Relaxed surfaces of AlLiMg12Ca2Ni4O20 (P-1)

Miller indices refer to the conventional cell with roughly a = 6.0 Å, b = 6.0 Å, c = 10.8 Å, alpha = 98.0°, beta = 98.0°, gamma = 89.9°. A slab's termination, or an adsorbate's site, needn't be the most stable one. Unless it was free, the lattice is the bulk crystal's, which may come from another functional.

A (001) slab (1 Al, 2 Ca, 1 Li, 12 Mg, 4 Ni and 20 O atoms), relaxed in r2SCAN+rVV10+U:
40
Lattice="5.9892 0 0 -0.0041 6.007 0 0 0 23.4716" pbc="T T F"
Ca 0 0 7.298
O 1.561 1.568 7.545
O 4.424 4.44 7.544
O 4.43 1.56 7.584
O 1.554 4.448 7.585
Mg 2.994 0 7.686
Mg -0.002 3.004 7.665
Mg 2.992 3.004 7.656
O -0.002 3.004 9.649
O 2.995 0 9.674
Ni 1.481 1.513 9.674
Mg 4.515 1.526 9.702
O 2.992 3.004 9.736
Mg 1.47 4.481 9.702
Ni 4.504 4.495 9.674
O 0 0 9.806
Al 0 0 11.736
Mg 2.995 0 11.736
O 1.428 1.381 11.736
O 4.535 1.393 11.736
Li -0.002 3.003 11.736
Mg 2.993 3.003 11.736
O 1.45 4.614 11.736
O 4.557 4.626 11.736
O 0 0 13.666
O 2.993 3.003 13.735
O 2.995 0 13.797
Ni 1.481 1.512 13.797
Mg 4.515 1.526 13.77
O -0.002 3.003 13.822
Mg 1.47 4.481 13.77
Ni 4.504 4.494 13.797
Mg 2.995 0 15.786
Mg -0.002 3.003 15.807
Mg 2.993 3.003 15.816
O 1.561 1.567 15.927
O 4.431 1.559 15.887
O 1.555 4.447 15.887
O 4.424 4.439 15.927
Ca 0 0 16.174

A (22-1) slab (5 Al, 10 Ca, 5 Li, 60 Mg, 20 Ni and 100 O atoms), relaxed in r2SCAN+rVV10+U:
200
Lattice="8.4797 0 0 -4.2414 21.1218 0 0 0 23.69" pbc="T T F"
Ca 4.248 6.414 7.238
Ca 4.256 14.708 7.281
O 4.241 4.119 7.392
O -0.002 16.928 7.427
O 4.263 16.99 7.525
Mg 4.306 2.018 7.627
O 2.132 2.087 7.646
Mg 2.067 4.127 7.617
O 0.019 4.196 7.57
Mg 6.445 4.163 7.62
Mg 0.017 6.371 7.616
O 2.027 6.406 7.556
O 6.48 6.41 7.553
O 0.016 8.565 7.642
O 4.247 8.728 7.642
O 4.243 12.39 7.649
O 0.022 12.543 7.63
O -2 14.686 7.551
Mg 0.01 14.726 7.579
O 2.025 14.723 7.555
Mg -2.107 17.001 7.611
Mg 2.127 16.955 7.611
O -2.077 19.037 7.644
Mg 0.059 19.114 7.632
Mg 2.124 0 7.741
Mg -0.03 2.014 7.683
O 6.378 2.146 7.66
Ni 2.111 8.506 7.734
Ni 6.408 8.512 7.712
Mg 0.133 10.555 7.738
O 2.286 10.557 7.66
O 6.202 10.557 7.708
Ni -2.071 12.6 7.71
Ni 2.112 12.608 7.733
O 2.111 18.972 7.658
Mg 4.201 19.092 7.678
O -4.148 21.112 7.706
O 4.189 0.007 7.819
Li 6.399 0.001 7.768
Al 4.206 10.558 7.889
O 0.006 6.409 9.63
O 0.002 14.664 9.623
Ni 6.388 2.074 9.723
Mg 0.01 4.186 9.697
Ca 4.252 4.182 9.668
O 2.028 4.262 9.705
O 6.472 4.272 9.711
Mg 2.136 6.369 9.673
O 4.254 6.45 9.681
Mg 6.362 6.384 9.68
Mg 0.042 8.496 9.721
O 4.292 10.556 9.745
Mg 0.044 12.62 9.718
Mg -2.154 14.737 9.669
O 4.254 14.719 9.679
Mg 2.175 14.751 9.676
O -2.213 16.855 9.693
O 2.231 16.851 9.705
Mg 4.25 16.903 9.686
Ca 0.008 16.961 9.679
Ni 2.147 19.046 9.721
O 2.252 0 9.788
Al 4.245 0.004 9.769
O 6.252 0 9.801
O 4.25 1.904 9.768
O 0.012 2.06 9.75
Ni 2.115 2.073 9.757
O 2.125 8.429 9.761
Mg 4.219 8.46 9.772
O 6.375 8.47 9.757
Mg -2.094 10.559 9.781
O -0.027 10.561 9.848
Li 2.114 10.558 9.838
O -2.117 12.648 9.755
O 2.137 12.691 9.757
Mg 4.222 12.663 9.768
Ni -2.129 19.049 9.754
O 4.25 19.046 9.752
O 0.008 19.229 9.766
Mg -4.222 21.115 9.764
Li 2.126 -0.001 11.845
O 4.297 0.001 11.773
Mg 6.366 -0.001 11.845
Mg 0.043 2.054 11.812
O 6.355 2.12 11.846
O 2.137 2.171 11.847
O 0.002 4.132 11.767
Mg 2.153 4.199 11.849
Mg 6.341 4.177 11.846
Ca 0.004 6.388 11.837
O 2.237 6.35 11.85
O 6.254 6.355 11.845
Ni 2.145 8.473 11.83
O 0.005 8.68 11.844
O -1.994 10.56 11.821
Al 0.006 10.56 11.845
Mg 4.245 10.56 11.845
O 0.006 12.44 11.846
Ni 2.145 12.647 11.827
O 4.246 12.611 11.84
O -2.226 14.77 11.84
O 2.237 14.765 11.845
Mg 4.244 14.772 11.823
Mg -2.142 16.921 11.841
Mg 2.149 16.943 11.844
O 4.241 16.904 11.768
O -2.126 18.949 11.843
O 2.135 19 11.844
Mg 4.276 19.055 11.811
Mg 4.215 2.065 11.879
O 4.249 4.216 11.922
Mg 4.247 6.348 11.867
O 4.245 8.509 11.85
Ni 6.345 8.474 11.863
O 2.005 10.56 11.869
Ni -2.134 12.647 11.86
Ca 0.007 14.732 11.853
O 0.009 16.988 11.923
Mg -0.032 19.066 11.878
O 4.194 21.119 11.917
O 0.038 10.559 13.842
O 2.001 -0.002 13.902
Mg 4.233 0.005 13.926
O 6.48 -0.001 13.889
O 0.003 1.892 13.924
Ni 2.14 2.071 13.936
O 4.241 2.075 13.938
O 6.353 8.429 13.933
O 2.128 8.472 13.935
Mg 4.268 8.458 13.922
Li -2.103 10.562 13.852
Mg 2.105 10.561 13.909
O 4.199 10.564 13.945
O -2.114 12.691 13.929
O 2.115 12.65 13.933
Mg 4.271 12.661 13.918
Ni -2.104 19.047 13.933
O -0.001 19.061 13.94
O 4.24 19.217 13.922
Al -4.234 21.116 13.921
Ni 6.344 2.074 13.969
Ca 0.003 4.159 14.011
Mg 4.241 4.218 14.004
O 2.224 4.265 13.997
O 6.26 4.27 13.985
Mg 2.165 6.383 14.021
O 4.237 6.402 14.011
Mg 6.316 6.369 14.014
Mg -0.033 8.5 13.972
Mg -0.031 12.624 13.969
Mg 2.129 14.736 14.01
O 4.237 14.67 14.009
Mg -2.125 14.751 14.017
O 2.018 16.849 13.979
O -2.017 16.858 13.985
Mg 0.001 16.934 13.993
Ca 4.239 16.938 14.022
Ni 2.103 19.046 13.967
O 0.009 6.457 14.067
O 0.005 14.711 14.06
Al 4.285 10.563 15.801
Mg 2.128 -0.002 15.949
O -4.178 21.113 15.87
Li 2.092 21.119 15.922
O 4.159 0.008 15.984
Mg 4.289 2.028 16.012
O 2.088 2.084 16.046
O 6.38 2.148 16.031
Ni 2.082 8.52 15.98
Ni 6.379 8.512 15.957
O 4.248 8.73 16.041
Mg -0.122 10.565 15.952
O 2.289 10.563 15.982
O 6.205 10.563 16.03
O 4.244 12.392 16.048
Ni -2.1 12.614 15.955
O -0.005 12.555 16.048
Ni 2.083 12.608 15.978
O -2.121 19.033 16.044
O 2.113 18.974 16.03
Mg 0.041 19.106 16.007
Mg -0.048 2.006 16.058
Mg 2.118 4.119 16.079
Mg 6.364 4.165 16.079
Mg 0.001 6.394 16.111
O 2.011 6.434 16.139
O 6.466 6.397 16.135
O -0.011 8.577 16.06
O -2.015 14.715 16.134
Mg -0.006 14.749 16.074
O 2.011 14.711 16.137
O -0.008 16.925 16.12
Mg -2.056 16.993 16.073
Mg 2.046 16.958 16.07
Mg 4.185 19.102 16.063
O 4.228 4.131 16.165
O 0.013 4.192 16.263
O 4.249 17.001 16.298
Ca 4.235 6.412 16.409
Ca 4.243 14.706 16.452

A (001) slab (2 Al, 4 Ca, 2 Li, 24 Mg, 8 Ni and 40 O atoms), relaxed in r2SCAN+rVV10+U with the first 48 atoms held:
80
Lattice="5.9892 0 0 -0.0041 6.007 0 0 0 34.0325" pbc="T T F"
Al 0 0 11.736
Mg 2.995 0 11.736
O 1.439 1.393 11.736
O 4.523 1.406 11.739
Li -0.002 3.003 11.736
Mg 2.993 3.003 11.736
O 1.462 4.601 11.733
O 4.546 4.614 11.736
O -0.002 6.005 13.611
Ni 1.496 1.525 13.801
Mg 4.49 1.553 13.772
O 2.99 3.006 13.751
Mg 1.496 4.455 13.768
Ni 4.49 4.481 13.801
O 2.986 6.002 13.829
O 0.003 3.008 13.865
O 4.424 1.563 15.843
Mg 0.017 3.016 15.915
Mg 2.984 3.011 15.912
O 1.561 4.442 15.889
Ca 0.006 5.999 15.891
Mg 2.977 5.991 15.896
O 1.566 1.567 15.961
O 4.422 4.436 15.962
Mg 1.512 1.515 18.136
Ca 4.483 1.507 18.142
O 0.067 3.069 18.071
O 2.928 3.063 18.143
Mg 1.505 4.495 18.12
Mg 4.472 4.49 18.118
O 2.923 5.938 18.072
O 0.065 5.942 18.189
O 1.503 1.504 20.204
Ni -0.001 3.025 20.232
O 4.486 4.498 20.167
Ni 2.993 5.98 20.232
Mg 2.992 3.05 20.264
O 1.499 4.499 20.282
Mg -0.001 5.952 20.261
O 4.491 1.5 20.422
O 3.054 0.106 22.297
O 5.96 0.092 22.294
Mg 1.499 1.498 22.297
Al 4.493 1.498 22.297
O 3.027 2.904 22.3
O 5.933 2.891 22.297
Mg 1.496 4.502 22.297
Li 4.491 4.502 22.297
Ca 0 0 7.3
O 1.561 1.567 7.544
O 4.424 4.44 7.544
O 4.431 1.559 7.584
O 1.554 4.448 7.585
Mg 2.995 0 7.686
Mg -0.002 3.003 7.665
Mg 2.993 3.004 7.655
O -0.002 3.003 9.65
O 2.995 0.001 9.675
Ni 1.483 1.515 9.675
Mg 4.513 1.528 9.703
O 2.993 3.003 9.731
Mg 1.472 4.479 9.703
Ni 4.502 4.493 9.675
O 5.989 0.001 9.814
O 4.494 1.498 24.218
Mg 3.017 3.027 24.33
O 1.496 4.502 24.301
Mg 5.966 5.977 24.329
O 1.498 1.498 24.358
Ni 5.976 3.013 24.357
O 4.491 4.502 24.383
Ni 3.006 5.991 24.357
Mg 1.498 1.498 26.346
O 2.935 3.057 26.447
Mg 1.496 4.502 26.378
Mg 4.491 4.502 26.367
O 0.058 5.946 26.448
O 0.065 3.066 26.488
O 2.928 5.938 26.488
Ca 4.493 1.498 26.733
